Relaxed structures from a DFT study of Mo on Co's site at the basal ⟨a⟩ edge dislocation in Co (P63/mmc)

They can include metastable forms and reference structures, such as a clean host or a free molecule. Learned potentials proposed many of the starting structures, and made any amorphous part.

The defect in the dipole's cell (Co743Mo, net moment 1229.9 μB), relaxed in RPBE with the first 500 atoms held:
744
Lattice="39.1538 0 0 0.0682 24.4975 2.1788 0 0 8.7151" pbc="T T T"
Co 9.427 5.296 0.511
Co 12.111 5.293 0.528
Co 4.012 5.225 0.642
Co 6.728 5.303 0.561
Co 14.832 5.261 0.603
Co 19.924 0.987 0.742
Co 38.115 0.956 0.746
Co 1.569 1.085 0.725
Co 17.309 1.12 0.718
Co 4.181 1.202 0.7
Co 14.694 1.227 0.691
Co 6.795 1.272 0.68
Co 9.428 1.291 0.673
Co 12.07 1.279 0.676
Co 25.227 4.828 0.71
Co 27.77 4.785 0.712
Co 30.311 4.782 0.713
Co 32.853 4.818 0.712
Co 22.678 4.904 0.705
Co 35.397 4.888 0.71
Co 20.113 5.01 0.694
Co 37.952 4.985 0.704
Co 1.378 5.101 0.686
Co 17.511 5.135 0.667
Co 27.724 0.73 0.791
Co 30.327 0.726 0.792
Co 25.126 0.775 0.777
Co 32.924 0.762 0.779
Co 35.516 0.841 0.763
Co 22.529 0.862 0.76
Co 5.88 9.446 0.857
Co 10.704 9.447 0.927
Co 8.297 9.457 0.914
Co 13.114 9.45 0.887
Co 8.098 3.301 1.234
Co 10.758 3.294 1.22
Co 2.815 3.167 1.345
Co 16.056 3.208 1.316
Co 5.452 3.277 1.287
Co 13.414 3.287 1.257
Co 29.032 2.748 1.447
Co 23.881 2.838 1.432
Co 26.457 2.773 1.443
Co 31.605 2.765 1.446
Co 34.178 2.823 1.438
Co 21.295 2.939 1.408
Co 36.756 2.914 1.421
Co 0.197 3.033 1.391
Co 18.688 3.068 1.37
Co 31.555 6.834 1.409
Co 34.058 6.886 1.416
Co 36.555 6.968 1.428
Co 39.034 7.077 1.449
Co 36.426 11.074 1.426
Co 36.335 15.195 1.408
Co 19.091 7.109 1.463
Co 2.326 7.209 1.496
Co 16.668 7.256 1.538
Co 38.873 11.199 1.466
Co 2.159 11.333 1.507
Co 38.774 15.333 1.453
Co 2.073 15.455 1.482
Co 4.541 15.55 1.504
Co 7.018 15.61 1.521
Co 9.498 15.634 1.53
Co 11.977 15.621 1.527
Co 14.454 15.571 1.511
Co 4.726 7.351 1.606
Co 4.603 11.448 1.552
Co 7.053 11.51 1.598
Co 9.497 11.519 1.625
Co 11.937 11.513 1.614
Co 14.385 11.471 1.573
Co 7.105 7.394 1.748
Co 14.284 7.38 1.679
Co 9.499 7.357 1.81
Co 11.901 7.366 1.789
Co 8.084 5.301 2.708
Co 10.768 5.293 2.689
Co 13.466 5.29 2.739
Co 2.685 5.163 2.847
Co 16.184 5.202 2.819
Co 5.364 5.279 2.782
Co 34.017 8.931 2.846
Co 36.408 13.135 2.837
Co 36.248 17.255 2.838
Co 23.828 0.813 2.948
Co 21.228 0.921 2.93
Co 36.815 0.895 2.934
Co 0.264 1.021 2.915
Co 2.875 1.147 2.892
Co 18.617 1.054 2.909
Co 5.487 1.244 2.867
Co 16.001 1.18 2.883
Co 8.109 1.286 2.854
Co 10.75 1.288 2.852
Co 13.384 1.26 2.861
Co 26.499 4.802 2.89
Co 29.041 4.779 2.891
Co 31.582 4.795 2.891
Co 34.124 4.849 2.89
Co 23.953 4.862 2.887
Co 36.673 4.933 2.886
Co 0.084 5.042 2.875
Co 21.398 4.954 2.88
Co 18.818 5.07 2.862
Co 36.488 9.019 2.867
Co 38.945 9.135 2.894
Co 2.234 9.27 2.934
Co 38.848 13.268 2.879
Co 2.138 13.397 2.919
Co 38.682 17.392 2.898
Co 2 17.507 2.923
Co 4.494 17.596 2.936
Co 14.507 17.618 2.94
Co 6.996 17.656 2.944
Co 9.501 17.681 2.947
Co 12.005 17.668 2.946
Co 1.774 21.559 2.94
Co 17.234 21.588 2.938
Co 4.356 21.657 2.92
Co 6.929 21.723 2.91
Co 12.077 21.736 2.91
Co 14.652 21.68 2.919
Co 9.502 21.751 2.907
Co 26.424 0.747 2.964
Co 29.026 0.724 2.973
Co 31.626 0.739 2.966
Co 34.22 0.796 2.95
Co 16.754 9.315 2.956
Co 4.665 9.403 2.997
Co 14.325 9.43 3.032
Co 4.591 13.5 2.958
Co 14.402 13.522 2.971
Co 7.047 13.562 2.987
Co 9.499 13.581 2.998
Co 11.949 13.57 2.994
Co 35.703 21.3 3.024
Co 38.328 21.434 2.974
Co 9.501 9.449 3.107
Co 7.091 9.462 3.068
Co 11.908 9.45 3.091
Co 6.774 3.299 3.437
Co 9.428 3.297 3.399
Co 12.088 3.293 3.412
Co 1.503 3.099 3.549
Co 17.375 3.14 3.523
Co 4.133 3.23 3.496
Co 14.736 3.26 3.465
Co 25.169 2.801 3.617
Co 27.744 2.755 3.625
Co 30.319 2.752 3.626
Co 32.892 2.789 3.622
Co 22.59 2.884 3.6
Co 35.466 2.864 3.609
Co 19.995 3.001 3.57
Co 38.051 2.971 3.586
Co 32.807 6.855 3.591
Co 35.308 6.923 3.6
Co 37.798 7.02 3.615
Co 1.109 7.141 3.646
Co 35.2 11.022 3.585
Co 37.65 11.134 3.625
Co 37.553 15.265 3.612
Co 0.845 15.397 3.647
Co 3.142 19.59 3.646
Co 15.861 19.616 3.647
Co 5.689 19.667 3.643
Co 8.231 19.712 3.642
Co 10.772 19.718 3.642
Co 13.314 19.685 3.644
Co 36.955 23.383 3.635
Co 0.411 23.512 3.613
Co 18.601 23.545 3.607
Co 3.012 23.633 3.595
Co 5.606 23.722 3.579
Co 13.402 23.739 3.573
Co 15.998 23.662 3.589
Co 8.2 23.768 3.565
Co 10.802 23.773 3.561
Co 17.873 7.18 3.671
Co 3.531 7.281 3.721
Co 0.939 11.266 3.665
Co 3.38 11.396 3.708
Co 15.61 11.429 3.727
Co 3.305 15.506 3.672
Co 5.779 15.585 3.692
Co 8.258 15.627 3.706
Co 10.738 15.632 3.709
Co 13.216 15.601 3.699
Co 37.147 19.369 3.677
Co 0.583 19.487 3.654
Co 31.726 23.219 3.678
Co 34.343 23.275 3.661
Co 15.473 7.331 3.782
Co 5.828 11.487 3.755
Co 8.277 11.519 3.794
Co 10.717 11.517 3.803
Co 13.16 11.499 3.775
Co 5.916 7.396 3.861
Co 13.095 7.382 3.925
Co 8.299 7.373 3.97
Co 10.701 7.354 3.988
Co 6.728 5.302 4.919
Co 9.427 5.296 4.868
Co 12.111 5.294 4.886
Co 14.694 1.227 5.049
Co 6.795 1.272 5.037
Co 9.428 1.291 5.031
Co 12.07 1.279 5.034
Co 1.378 5.101 5.043
Co 17.511 5.135 5.024
Co 4.011 5.226 4.999
Co 14.831 5.261 4.96
Co 35.254 8.971 5.035
Co 37.628 13.2 5.037
Co 27.724 0.73 5.149
Co 25.126 0.775 5.135
Co 32.924 0.762 5.137
Co 35.516 0.841 5.121
Co 22.529 0.862 5.118
Co 19.924 0.987 5.099
Co 38.115 0.956 5.104
Co 1.569 1.085 5.083
Co 17.309 1.12 5.075
Co 4.181 1.202 5.058
Co 25.227 4.828 5.067
Co 27.77 4.785 5.07
Co 30.311 4.782 5.07
Co 32.853 4.818 5.07
Co 22.678 4.904 5.063
Co 35.397 4.888 5.068
Co 20.113 5.01 5.052
Co 37.952 4.985 5.061
Co 37.719 9.074 5.058
Co 1.014 9.201 5.09
Co 3.45 9.34 5.14
Co 0.915 13.334 5.078
Co 3.363 13.453 5.117
Co 37.459 17.326 5.054
Co 0.76 17.452 5.092
Co 3.245 17.555 5.109
Co 5.744 17.63 5.119
Co 13.257 17.647 5.123
Co 8.248 17.673 5.125
Co 10.753 17.679 5.126
Co 0.477 21.499 5.134
Co 3.067 21.612 5.108
Co 15.941 21.639 5.106
Co 5.642 21.695 5.093
Co 8.215 21.742 5.087
Co 10.789 21.749 5.087
Co 13.364 21.713 5.092
Co 30.327 0.726 5.15
Co 5.88 9.446 5.214
Co 15.539 9.382 5.171
Co 13.114 9.45 5.245
Co 5.819 13.536 5.153
Co 8.274 13.576 5.174
Co 10.724 13.579 5.176
Co 13.175 13.552 5.164
Co 34.384 21.243 5.232
Co 37.018 21.367 5.176
Co 10.704 9.447 5.285
Co 8.297 9.457 5.272
Co 5.452 3.278 5.645
Co 8.099 3.301 5.591
Co 10.759 3.294 5.577
Co 13.414 3.287 5.615
Co 0.197 3.033 5.748
Co 18.688 3.068 5.727
Co 2.815 3.167 5.703
Co 16.056 3.208 5.674
Co 6.902 23.75 5.75
Co 9.5 23.775 5.739
Co 12.103 23.761 5.744
Co 29.031 2.748 5.805
Co 23.881 2.838 5.789
Co 26.457 2.773 5.801
Co 31.605 2.765 5.803
Co 34.178 2.823 5.795
Co 21.295 2.939 5.766
Co 36.756 2.914 5.778
Co 31.555 6.834 5.767
Co 34.058 6.886 5.774
Co 36.555 6.968 5.786
Co 19.091 7.109 5.82
Co 39.034 7.077 5.806
Co 36.426 11.074 5.784
Co 38.873 11.199 5.823
Co 36.335 15.195 5.766
Co 38.774 15.333 5.81
Co 2.073 15.455 5.839
Co 38.447 19.429 5.842
Co 1.865 19.542 5.828
Co 4.416 19.633 5.823
Co 6.96 19.694 5.821
Co 9.501 19.72 5.82
Co 12.043 19.706 5.822
Co 14.587 19.655 5.824
Co 33.036 23.24 5.85
Co 35.649 23.324 5.827
Co 38.261 23.447 5.803
Co 19.906 23.478 5.797
Co 1.712 23.575 5.783
Co 17.298 23.608 5.777
Co 4.309 23.683 5.766
Co 14.7 23.706 5.76
Co 2.326 7.209 5.854
Co 16.668 7.256 5.895
Co 2.159 11.333 5.865
Co 4.603 11.448 5.91
Co 14.385 11.471 5.93
Co 4.541 15.55 5.861
Co 7.018 15.61 5.879
Co 9.498 15.634 5.888
Co 11.977 15.621 5.884
Co 14.454 15.571 5.869
Co 35.831 19.305 5.878
Co 4.726 7.352 5.964
Co 14.284 7.38 6.036
Co 7.053 11.51 5.956
Co 9.497 11.519 5.982
Co 11.937 11.513 5.972
Co 7.105 7.393 6.106
Co 11.901 7.366 6.147
Co 9.498 7.357 6.167
Co 10.768 5.293 7.047
Co 5.364 5.28 7.14
Co 8.084 5.301 7.065
Co 13.467 5.29 7.097
Co 2.875 1.147 7.249
Co 5.487 1.244 7.225
Co 16.001 1.18 7.24
Co 8.109 1.286 7.211
Co 10.75 1.288 7.21
Co 13.385 1.26 7.218
Co 26.499 4.802 7.247
Co 29.041 4.779 7.249
Co 31.582 4.795 7.249
Co 34.124 4.849 7.248
Co 23.953 4.862 7.244
Co 36.673 4.933 7.244
Co 0.084 5.042 7.233
Co 21.398 4.954 7.237
Co 18.818 5.07 7.22
Co 2.685 5.163 7.205
Co 16.184 5.202 7.176
Co 34.017 8.931 7.204
Co 36.488 9.019 7.225
Co 36.408 13.135 7.194
Co 38.848 13.268 7.237
Co 36.248 17.255 7.195
Co 26.424 0.747 7.322
Co 29.026 0.724 7.33
Co 31.626 0.739 7.323
Co 23.828 0.813 7.305
Co 34.22 0.796 7.308
Co 21.228 0.921 7.288
Co 36.815 0.895 7.292
Co 0.264 1.021 7.273
Co 18.617 1.054 7.266
Co 38.945 9.135 7.252
Co 2.234 9.27 7.291
Co 16.754 9.314 7.314
Co 2.138 13.397 7.276
Co 4.591 13.5 7.315
Co 14.402 13.522 7.328
Co 7.047 13.562 7.345
Co 38.682 17.392 7.256
Co 2 17.507 7.28
Co 4.494 17.596 7.293
Co 14.507 17.618 7.297
Co 6.996 17.656 7.302
Co 9.501 17.681 7.305
Co 12.005 17.668 7.304
Co 38.328 21.434 7.332
Co 1.774 21.558 7.298
Co 17.234 21.588 7.296
Co 4.356 21.658 7.278
Co 6.929 21.723 7.268
Co 12.077 21.736 7.267
Co 14.652 21.68 7.276
Co 9.502 21.751 7.265
Co 4.665 9.403 7.354
Co 14.325 9.43 7.389
Co 7.091 9.461 7.426
Co 11.908 9.45 7.449
Co 9.499 13.581 7.356
Co 11.949 13.57 7.351
Co 35.703 21.3 7.382
Co 9.501 9.449 7.464
Co 6.773 3.299 7.794
Co 9.428 3.296 7.756
Co 12.088 3.293 7.769
Co 14.736 3.26 7.823
Co 19.995 3.001 7.927
Co 38.051 2.971 7.944
Co 1.503 3.099 7.906
Co 17.375 3.14 7.881
Co 4.133 3.23 7.853
Co 32.807 6.855 7.948
Co 35.2 11.022 7.943
Co 5.605 23.722 7.937
Co 13.402 23.739 7.93
Co 15.998 23.662 7.947
Co 8.2 23.768 7.922
Co 10.802 23.773 7.919
Co 25.169 2.801 7.975
Co 27.744 2.755 7.982
Co 30.319 2.752 7.983
Co 32.892 2.789 7.979
Co 22.59 2.884 7.958
Co 35.466 2.864 7.967
Co 35.308 6.923 7.958
Co 37.798 7.02 7.973
Co 1.109 7.141 8.003
Co 17.873 7.18 8.028
Co 37.65 11.134 7.982
Co 0.939 11.266 8.022
Co 37.553 15.265 7.969
Co 0.845 15.397 8.005
Co 3.305 15.506 8.03
Co 5.779 15.585 8.049
Co 37.147 19.368 8.035
Co 0.583 19.487 8.012
Co 3.142 19.59 8.003
Co 15.861 19.616 8.005
Co 5.689 19.667 8
Co 8.231 19.712 7.999
Co 10.772 19.718 8
Co 13.314 19.685 8.001
Co 31.726 23.219 8.035
Co 34.343 23.275 8.018
Co 36.955 23.383 7.993
Co 0.411 23.512 7.971
Co 18.601 23.545 7.965
Co 3.012 23.633 7.953
Co 3.531 7.281 8.078
Co 15.473 7.33 8.139
Co 3.38 11.396 8.066
Co 15.61 11.429 8.085
Co 5.828 11.487 8.112
Co 13.16 11.5 8.132
Co 8.258 15.627 8.063
Co 10.738 15.632 8.067
Co 13.216 15.601 8.056
Co 5.916 7.397 8.218
Co 8.276 11.519 8.152
Co 10.717 11.517 8.16
Co 8.298 7.372 8.327
Co 10.701 7.354 8.346
Co 13.095 7.382 8.282
Co 35.254 8.971 9.392
Co 37.719 9.074 9.416
Co 1.014 9.201 9.448
Co 37.628 13.2 9.395
Co 0.915 13.334 9.435
Co 37.459 17.326 9.411
Co 0.76 17.452 9.449
Co 5.642 21.695 9.45
Co 8.215 21.742 9.444
Co 10.789 21.749 9.444
Co 13.364 21.713 9.449
Co 3.45 9.34 9.498
Co 15.539 9.382 9.529
Co 3.363 13.453 9.475
Co 5.819 13.536 9.511
Co 8.274 13.576 9.531
Co 10.724 13.579 9.534
Co 13.175 13.551 9.521
Co 3.245 17.555 9.466
Co 5.744 17.63 9.477
Co 13.257 17.647 9.48
Co 8.248 17.673 9.482
Co 10.753 17.679 9.484
Co 37.018 21.367 9.533
Co 0.477 21.499 9.492
Co 3.066 21.612 9.465
Co 15.941 21.639 9.463
Co 34.384 21.243 9.589
Co 1.712 23.575 10.14
Co 17.298 23.608 10.134
Co 4.309 23.683 10.124
Co 6.902 23.75 10.108
Co 14.7 23.706 10.117
Co 9.5 23.776 10.097
Co 12.103 23.761 10.102
Co 35.831 19.305 10.236
Co 38.447 19.429 10.2
Co 1.865 19.542 10.185
Co 4.416 19.632 10.18
Co 6.96 19.694 10.178
Co 9.501 19.72 10.178
Co 12.043 19.706 10.179
Co 14.587 19.655 10.181
Co 33.036 23.24 10.207
Co 35.649 23.324 10.184
Co 38.261 23.447 10.16
Co 19.906 23.478 10.154
Co 26.547 6.84 1.41
Co 29.051 6.816 1.407
Co 24.045 6.897 1.417
Co 21.555 6.987 1.431
Co 26.614 10.925 1.36
Co 29.066 10.917 1.358
Co 31.517 10.927 1.363
Co 24.162 10.985 1.386
Co 33.972 10.979 1.388
Co 21.711 11.094 1.434
Co 21.797 15.217 1.407
Co 19.268 11.23 1.477
Co 16.831 11.37 1.524
Co 19.365 15.363 1.455
Co 16.918 15.484 1.487
Co 29.085 17.143 2.543
Co 31.482 17.118 2.579
Co 26.689 17.185 2.574
Co 26.653 12.961 2.738
Co 29.084 12.978 2.731
Co 31.52 12.98 2.745
Co 33.86 17.12 2.709
Co 24.277 17.151 2.703
Co 24.105 8.946 2.849
Co 26.581 8.887 2.832
Co 29.06 8.863 2.823
Co 31.539 8.878 2.83
Co 24.156 13.016 2.784
Co 33.966 13.028 2.789
Co 21.722 13.152 2.839
Co 21.891 17.278 2.837
Co 21.638 9.037 2.871
Co 19.188 9.166 2.904
Co 19.289 13.297 2.883
Co 16.85 13.428 2.93
Co 19.464 17.422 2.898
Co 16.996 17.536 2.925
Co 22.462 21.322 3.029
Co 19.835 21.464 2.974
Co 25.1 21.229 3.086
Co 27.76 21.215 3.132
Co 30.413 21.199 3.129
Co 33.064 21.208 3.083
Co 30.305 15.045 3.432
Co 27.92 15.05 3.423
Co 27.845 10.916 3.542
Co 30.293 10.917 3.537
Mo 25.456 15.049 3.493
Co 32.703 15.041 3.48
Co 27.798 6.824 3.587
Co 30.303 6.821 3.587
Co 22.799 6.939 3.602
Co 25.295 6.865 3.591
Co 20.319 7.045 3.623
Co 32.745 10.948 3.552
Co 22.929 11.032 3.596
Co 25.388 10.971 3.555
Co 20.485 11.159 3.634
Co 22.978 15.142 3.553
Co 35.125 15.126 3.555
Co 20.571 15.293 3.614
Co 21.213 23.409 3.631
Co 18.049 11.302 3.679
Co 18.14 15.428 3.652
Co 15.686 15.532 3.679
Co 34.491 19.244 3.731
Co 23.676 19.263 3.746
Co 21.01 19.396 3.68
Co 18.42 19.518 3.656
Co 26.449 23.231 3.676
Co 29.091 23.211 3.683
Co 23.828 23.298 3.657
Co 26.393 19.234 3.814
Co 29.077 19.201 3.85
Co 31.766 19.196 3.812
Co 27.867 17.114 4.732
Co 30.277 17.136 4.73
Co 32.667 17.1 4.813
Co 27.843 12.997 4.909
Co 30.292 12.976 4.912
Co 32.738 12.998 4.945
Co 25.487 17.193 4.851
Co 25.342 8.911 5.018
Co 27.82 8.87 5.005
Co 30.298 8.868 5.005
Co 32.778 8.9 5.016
Co 22.869 8.985 5.039
Co 25.403 12.98 4.983
Co 22.965 13.106 4.992
Co 35.188 13.075 4.992
Co 20.514 13.224 5.039
Co 23.107 17.176 4.953
Co 35.048 17.182 4.96
Co 20.412 9.101 5.066
Co 17.97 9.24 5.106
Co 18.074 13.367 5.086
Co 15.627 13.48 5.13
Co 20.692 17.355 5.053
Co 18.238 17.481 5.093
Co 15.754 17.58 5.112
Co 18.532 21.529 5.133
Co 23.778 21.27 5.234
Co 21.145 21.392 5.178
Co 26.43 21.22 5.296
Co 29.082 21.201 5.317
Co 31.741 21.197 5.289
Co 29.088 15.048 5.605
Co 31.491 15.038 5.631
Co 26.62 10.929 5.727
Co 29.067 10.923 5.714
Co 31.517 10.928 5.721
Co 33.972 10.979 5.746
Co 26.683 15.05 5.673
Co 24.228 15.103 5.733
Co 33.908 15.071 5.695
Co 26.546 6.84 5.767
Co 29.05 6.816 5.765
Co 24.046 6.898 5.775
Co 21.555 6.987 5.789
Co 24.155 10.984 5.754
Co 21.709 11.102 5.79
Co 19.268 11.231 5.835
Co 21.799 15.214 5.766
Co 19.367 15.363 5.814
Co 16.919 15.484 5.846
Co 19.712 19.458 5.844
Co 17.139 19.57 5.829
Co 22.519 23.35 5.823
Co 25.136 23.257 5.848
Co 16.83 11.37 5.882
Co 22.33 19.322 5.878
Co 27.77 23.217 5.859
Co 30.41 23.209 5.859
Co 27.734 19.197 6.017
Co 30.419 19.2 6.014
Co 33.131 19.203 5.951
Co 25.023 19.263 5.975
Co 29.079 17.144 6.898
Co 31.479 17.117 6.937
Co 26.682 17.117 6.963
Co 26.634 12.992 7.118
Co 29.073 12.979 7.085
Co 31.515 12.982 7.103
Co 33.964 13.029 7.147
Co 33.858 17.12 7.066
Co 24.297 17.163 7.078
Co 24.105 8.943 7.208
Co 26.58 8.886 7.191
Co 29.059 8.865 7.181
Co 31.539 8.879 7.188
Co 21.638 9.04 7.228
Co 24.176 13.044 7.16
Co 21.733 13.157 7.195
Co 19.294 13.298 7.241
Co 21.902 17.277 7.19
Co 19.188 9.167 7.262
Co 16.852 13.428 7.287
Co 19.468 17.421 7.256
Co 16.998 17.535 7.282
Co 19.835 21.463 7.332
Co 33.064 21.208 7.44
Co 22.46 21.324 7.381
Co 25.103 21.235 7.454
Co 27.752 21.201 7.488
Co 30.415 21.2 7.485
Co 27.887 15.05 7.799
Co 30.288 15.046 7.789
Co 32.697 15.042 7.837
Co 25.456 15.054 7.845
Co 27.798 6.824 7.944
Co 30.302 6.821 7.944
Co 25.295 6.862 7.949
Co 27.843 10.922 7.896
Co 30.291 10.918 7.894
Co 32.744 10.948 7.91
Co 22.933 11.038 7.947
Co 25.388 10.966 7.912
Co 35.122 15.126 7.912
Co 23.016 15.152 7.909
Co 22.798 6.939 7.959
Co 20.319 7.045 7.98
Co 20.488 11.161 7.991
Co 18.05 11.303 8.037
Co 20.587 15.292 7.971
Co 18.146 15.427 8.009
Co 15.688 15.532 8.037
Co 21.013 19.395 8.037
Co 18.421 19.517 8.014
Co 26.453 23.232 8.033
Co 29.089 23.208 8.038
Co 23.826 23.296 8.016
Co 21.213 23.41 7.989
Co 34.491 19.244 8.089
Co 23.662 19.276 8.103
Co 26.387 19.201 8.179
Co 29.081 19.205 8.2
Co 31.769 19.196 8.168
Co 27.881 17.146 9.095
Co 30.283 17.136 9.086
Co 25.483 17.093 9.193
Co 32.671 17.101 9.171
Co 25.406 13.02 9.322
Co 27.857 12.981 9.272
Co 30.295 12.977 9.268
Co 32.74 12.997 9.302
Co 22.948 13.092 9.349
Co 35.188 13.075 9.35
Co 23.094 17.204 9.315
Co 35.05 17.182 9.318
Co 25.342 8.907 9.376
Co 27.822 8.868 9.363
Co 30.3 8.867 9.361
Co 32.779 8.9 9.373
Co 22.868 8.985 9.396
Co 20.41 9.099 9.422
Co 20.51 13.225 9.397
Co 18.072 13.366 9.442
Co 20.688 17.353 9.409
Co 17.969 9.24 9.463
Co 15.627 13.48 9.488
Co 18.235 17.482 9.45
Co 15.753 17.58 9.47
Co 21.145 21.393 9.534
Co 18.532 21.529 9.49
Co 31.742 21.198 9.646
Co 23.781 21.265 9.598
Co 26.428 21.212 9.651
Co 29.091 21.211 9.669
Co 31.494 15.038 9.986
Co 24.218 15.089 10.021
Co 26.689 15.059 9.966
Co 29.091 15.051 9.962
Co 33.909 15.071 10.052
Co 22.331 19.331 10.246
Co 19.711 19.459 10.201
Co 17.138 19.571 10.187
Co 27.769 23.216 10.216
Co 30.411 23.212 10.218
Co 22.52 23.348 10.181
Co 25.138 23.257 10.203
Co 25.04 19.221 10.316
Co 33.129 19.204 10.31
Co 27.755 19.225 10.368
Co 30.424 19.202 10.372
